Relaxed structures from a DFT study of Mo(N(CH3)2)2 adsorbed on Si-terminated Mo3Si(110)

They can include metastable forms and reference structures, such as a clean host or a free molecule. Learned potentials proposed many of the starting structures, and made any amorphous part.

A slab (C4H12Mo49N2Si24), relaxed in rev-vdW-DF2 with the first 32 atoms held:
91
Lattice="11.9807 0 0 -3.9936 11.2955 0 0 0 25" pbc="T T F"
Si 5.99 0 6
Si 9.984 1.412 6
Si 1.997 2.824 6
Si 5.99 4.236 6
Si -1.997 5.648 6
Si 1.997 7.06 6
Si 5.99 8.472 6
Si -1.997 9.884 6
Mo 0.499 0.706 6.865
Mo 3.494 0.706 6.865
Mo -0.499 3.53 6.865
Mo 8.486 3.53 6.865
Mo 4.493 6.354 6.865
Mo 7.488 6.354 6.865
Mo 0.499 9.178 6.865
Mo 3.494 9.178 6.865
Mo 7.987 0.706 7.729
Mo 5.99 2.118 7.729
Mo 3.994 3.53 7.729
Mo 1.997 4.942 7.729
Mo 0 6.354 7.729
Mo -1.997 7.766 7.729
Mo 7.987 9.178 7.729
Mo 5.99 10.589 7.729
Mo 1.498 2.118 8.594
Mo 10.483 2.118 8.594
Mo 6.489 4.942 8.594
Mo 9.485 4.942 8.594
Mo 2.496 7.766 8.594
Mo 5.491 7.766 8.594
Mo -1.498 10.589 8.594
Mo 1.498 10.589 8.594
Si 0.012 0.017 9.439
Si 3.989 1.403 9.432
Si 7.988 2.825 9.448
Si 0.002 4.222 9.444
Si 4.005 5.665 9.438
Si 7.974 7.056 9.444
Si 3.987 9.877 9.432
Si 0.017 8.496 9.452
Mo 9.425 0.623 10.328
Mo 5.433 3.446 10.328
Mo 2.562 3.619 10.305
Mo 1.427 6.303 10.34
Mo -1.467 6.397 10.255
Mo -2.521 9.094 10.339
Mo 6.552 9.269 10.305
Mo 6.538 0.774 10.363
Mo 2.038 9.183 11.137
Mo -0.008 10.63 11.137
Mo 2 0.73 11.155
Mo -0.01 2.124 11.162
Mo 9.975 3.518 11.167
Mo 7.979 4.93 11.167
Mo 5.999 6.346 11.162
Mo 4.015 7.777 11.155
Mo 4.436 2.067 12.104
Mo 7.53 2.177 12.13
Mo 0.46 4.927 12.087
Mo 3.534 5.028 12.104
Mo 8.486 7.724 12.087
Mo -0.424 7.872 12.102
Mo 4.464 10.52 12.104
Mo 7.556 10.655 12.104
Si 9.943 1.337 12.704
Si 2.031 2.93 12.674
Si 5.934 4.173 12.704
Si -1.943 5.723 12.687
Si 6.079 8.54 12.674
Si 5.996 0.008 12.772
Si 2.052 7.055 12.808
Si -2.02 9.934 12.808
Mo 0.575 9.285 13.645
H 3.175 0.891 14.398
H 3.776 8.937 14.397
N 1.967 7.852 14.545
N -1.24 10.12 14.545
C 2.788 0.175 15.136
H 0.328 6.607 15.091
H -1.87 8.161 15.091
C 3.229 8.335 15.135
H 1.771 0.493 15.434
H 3.867 7.483 15.435
C 1.253 7.006 15.531
C -1.801 9.165 15.531
H 1.889 6.152 15.829
H -2.817 9.482 15.83
H 3.441 0.186 16.024
H 3.023 8.955 16.023
H 1.013 7.594 16.433
H -1.165 9.134 16.433

A slab (C4H12Mo49N2Si24), relaxed in rev-vdW-DF2 with the first 32 atoms held:
91
Lattice="11.9807 0 0 -3.9936 11.2955 0 0 0 25" pbc="T T F"
Si 5.99 0 6
Si 9.984 1.412 6
Si 1.997 2.824 6
Si 5.99 4.236 6
Si -1.997 5.648 6
Si 1.997 7.06 6
Si 5.99 8.472 6
Si -1.997 9.884 6
Mo 0.499 0.706 6.865
Mo 3.494 0.706 6.865
Mo -0.499 3.53 6.865
Mo 8.486 3.53 6.865
Mo 4.493 6.354 6.865
Mo 7.488 6.354 6.865
Mo 0.499 9.178 6.865
Mo 3.494 9.178 6.865
Mo 7.987 0.706 7.729
Mo 5.99 2.118 7.729
Mo 3.994 3.53 7.729
Mo 1.997 4.942 7.729
Mo 0 6.354 7.729
Mo -1.997 7.766 7.729
Mo 7.987 9.178 7.729
Mo 5.99 10.589 7.729
Mo 1.498 2.118 8.594
Mo 10.483 2.118 8.594
Mo 6.489 4.942 8.594
Mo 9.485 4.942 8.594
Mo 2.496 7.766 8.594
Mo 5.491 7.766 8.594
Mo -1.498 10.589 8.594
Mo 1.498 10.589 8.594
Si 0.013 0.016 9.436
Si 3.987 1.408 9.43
Si 7.989 2.826 9.445
Si 0.002 4.222 9.441
Si 4.004 5.668 9.441
Si 7.972 7.054 9.445
Si 0.015 8.491 9.435
Si 3.996 9.875 9.424
Mo 9.434 0.618 10.322
Mo 5.426 3.454 10.325
Mo 2.559 3.619 10.312
Mo -1.471 6.397 10.263
Mo -2.52 9.097 10.337
Mo 6.563 9.264 10.316
Mo 6.54 0.782 10.355
Mo 1.432 6.299 10.354
Mo 2.026 9.203 11.105
Mo -0.014 10.627 11.136
Mo 1.999 0.715 11.164
Mo -0.006 2.117 11.163
Mo 9.974 3.515 11.162
Mo 7.974 4.929 11.166
Mo 5.997 6.354 11.168
Mo 4.015 7.786 11.16
Mo -0.423 7.856 12.044
Mo 4.438 2.067 12.096
Mo 7.533 2.182 12.118
Mo 0.431 4.879 12.074
Mo 3.519 5.036 12.11
Mo 8.494 7.732 12.094
Mo 4.465 10.515 12.095
Mo 7.577 10.646 12.102
Si 6.016 0.018 12.747
Si 9.949 1.332 12.698
Si 2.033 2.916 12.682
Si 5.928 4.177 12.701
Si -1.948 5.721 12.685
Si 1.948 7.084 12.744
Si 6.07 8.537 12.693
Si -1.954 9.867 12.83
Mo 0.748 9.374 13.736
H 3.181 0.797 14.457
N -1.198 10.011 14.564
H -1.768 8.031 15.088
C 2.822 0.057 15.184
N 1.739 9.125 15.428
H 1.805 0.346 15.505
C -1.732 9.032 15.54
H 1.466 7.033 15.587
H 2.12 11.191 15.698
H -2.754 9.317 15.845
H 3.094 7.617 16.04
H 3.485 0.056 16.064
C 2.011 7.85 16.077
H 3.462 10.111 16.166
C 2.359 10.223 16.159
H -1.082 9.008 16.429
H 1.711 7.884 17.141
H 2.016 10.237 17.212

A slab (C4H12Mo49N2Si24), relaxed in rev-vdW-DF2 with the first 32 atoms held:
91
Lattice="11.9807 0 0 -3.9936 11.2955 0 0 0 25" pbc="T T F"
Si 5.99 0 6
Si 9.984 1.412 6
Si 1.997 2.824 6
Si 5.99 4.236 6
Si -1.997 5.648 6
Si 1.997 7.06 6
Si 5.99 8.472 6
Si -1.997 9.884 6
Mo 0.499 0.706 6.865
Mo 3.494 0.706 6.865
Mo -0.499 3.53 6.865
Mo 8.486 3.53 6.865
Mo 4.493 6.354 6.865
Mo 7.488 6.354 6.865
Mo 0.499 9.178 6.865
Mo 3.494 9.178 6.865
Mo 7.987 0.706 7.729
Mo 5.99 2.118 7.729
Mo 3.994 3.53 7.729
Mo 1.997 4.942 7.729
Mo 0 6.354 7.729
Mo -1.997 7.766 7.729
Mo 7.987 9.178 7.729
Mo 5.99 10.589 7.729
Mo 1.498 2.118 8.594
Mo 10.483 2.118 8.594
Mo 6.489 4.942 8.594
Mo 9.485 4.942 8.594
Mo 2.496 7.766 8.594
Mo 5.491 7.766 8.594
Mo -1.498 10.589 8.594
Mo 1.498 10.589 8.594
Si 0.013 0.011 9.438
Si 3.981 1.401 9.438
Si 7.994 2.832 9.425
Si -0.004 4.222 9.45
Si 3.999 5.668 9.434
Si 7.982 7.04 9.434
Si 0.004 8.485 9.45
Si 3.987 9.875 9.425
Mo 9.424 0.622 10.322
Mo 6.551 0.79 10.322
Mo 5.434 3.44 10.318
Mo 2.537 3.618 10.301
Mo 1.43 6.301 10.319
Mo -1.43 6.407 10.319
Mo -2.537 9.089 10.301
Mo 6.546 9.268 10.318
Mo 1.997 0.706 11.164
Mo 0 2.111 11.173
Mo 9.974 3.515 11.161
Mo 7.971 4.925 11.154
Mo 5.99 6.354 11.156
Mo 4.01 7.782 11.153
Mo 2.006 9.193 11.161
Mo 0 10.597 11.173
Mo 3.553 5.01 12.047
Mo 8.428 7.697 12.047
Mo 4.431 2.055 12.114
Mo 7.53 2.18 12.114
Mo 4.451 10.528 12.114
Mo 7.549 10.653 12.114
Mo 0.432 4.912 12.226
Mo -0.432 7.796 12.225
Si 6.035 0.076 12.693
Si 9.94 1.336 12.693
Si 2.037 2.903 12.702
Si 5.938 4.162 12.69
Si 9.901 5.619 12.732
Si 2.08 7.089 12.731
Si 6.043 8.546 12.69
Si -2.037 9.805 12.702
Mo 0 6.354 14.176
N 9.991 5.62 14.625
N 1.989 7.09 14.625
H 10.666 3.613 14.742
H 1.315 9.097 14.739
H 2.939 5.199 14.818
H 9.038 7.51 14.812
H 8.952 3.849 15.198
H 7.995 6.097 15.194
H 3.986 6.611 15.194
H 3.029 8.862 15.194
C 9.967 4.283 15.26
C 2.966 6.196 15.284
C 9.014 6.515 15.283
C 2.014 8.428 15.257
H 10.252 4.361 16.322
H 1.73 8.351 16.32
H 2.723 6.085 16.355
H 9.257 6.63 16.352

A slab (C4H12Mo49N2Si24), relaxed in rev-vdW-DF2 with the first 32 atoms held:
91
Lattice="11.9807 0 0 -3.9936 11.2955 0 0 0 25" pbc="T T F"
Si 5.99 0 6
Si 9.984 1.412 6
Si 1.997 2.824 6
Si 5.99 4.236 6
Si -1.997 5.648 6
Si 1.997 7.06 6
Si 5.99 8.472 6
Si -1.997 9.884 6
Mo 0.499 0.706 6.865
Mo 3.494 0.706 6.865
Mo -0.499 3.53 6.865
Mo 8.486 3.53 6.865
Mo 4.493 6.354 6.865
Mo 7.488 6.354 6.865
Mo 0.499 9.178 6.865
Mo 3.494 9.178 6.865
Mo 7.987 0.706 7.729
Mo 5.99 2.118 7.729
Mo 3.994 3.53 7.729
Mo 1.997 4.942 7.729
Mo 0 6.354 7.729
Mo -1.997 7.766 7.729
Mo 7.987 9.178 7.729
Mo 5.99 10.589 7.729
Mo 1.498 2.118 8.594
Mo 10.483 2.118 8.594
Mo 6.489 4.942 8.594
Mo 9.485 4.942 8.594
Mo 2.496 7.766 8.594
Mo 5.491 7.766 8.594
Mo -1.498 10.589 8.594
Mo 1.498 10.589 8.594
Si -0.002 0.015 9.434
Si 3.985 1.39 9.432
Si -0.002 4.232 9.416
Si 4.007 5.656 9.437
Si 7.983 7.038 9.438
Si -0.002 8.471 9.443
Si 3.986 9.878 9.439
Si 7.985 2.828 9.456
Mo 9.391 0.669 10.349
Mo 6.546 0.792 10.322
Mo 5.465 3.418 10.305
Mo 2.563 3.619 10.315
Mo 1.442 6.265 10.314
Mo -2.561 9.094 10.314
Mo 6.546 9.263 10.306
Mo -1.451 6.416 10.36
Mo 0.034 2.134 11.116
Mo 10.002 3.526 11.103
Mo 5.995 6.363 11.149
Mo 1.998 0.695 11.156
Mo 7.984 4.925 11.196
Mo 3.988 7.758 11.156
Mo 1.989 9.169 11.162
Mo -0.005 10.579 11.161
Mo 4.436 2.035 12.075
Mo 0.46 4.863 12.095
Mo 3.523 5.008 12.109
Mo 8.439 7.704 12.092
Mo -0.453 7.839 12.096
Mo 4.42 10.507 12.068
Mo 7.533 10.655 12.093
Mo 7.567 2.282 12.343
Si 5.876 4.2 12.632
Si 6.036 0.08 12.691
Si 10.03 1.354 12.71
Si 2.04 2.879 12.686
Si 1.942 6.992 12.694
Si 6.035 8.543 12.683
Si -2.051 9.817 12.693
Si -1.965 5.69 12.772
Mo 9.508 3.462 13.864
N 7.739 2.571 14.592
H -0.016 1.322 14.812
H 8.591 0.635 14.912
H 6.791 4.456 14.943
N 10.853 3.048 15.188
C 7.936 1.356 15.414
C 6.87 3.454 15.393
H 5.852 3.032 15.481
H 6.96 0.867 15.59
C -0.122 2.096 15.585
H 0.859 2.591 15.725
H 9.811 4.814 15.738
C -1.343 4.152 16.112
H -0.458 4.808 16.198
H 8.375 1.62 16.395
H 7.282 3.566 16.415
H -0.397 1.612 16.543
H 10.333 3.795 17.114
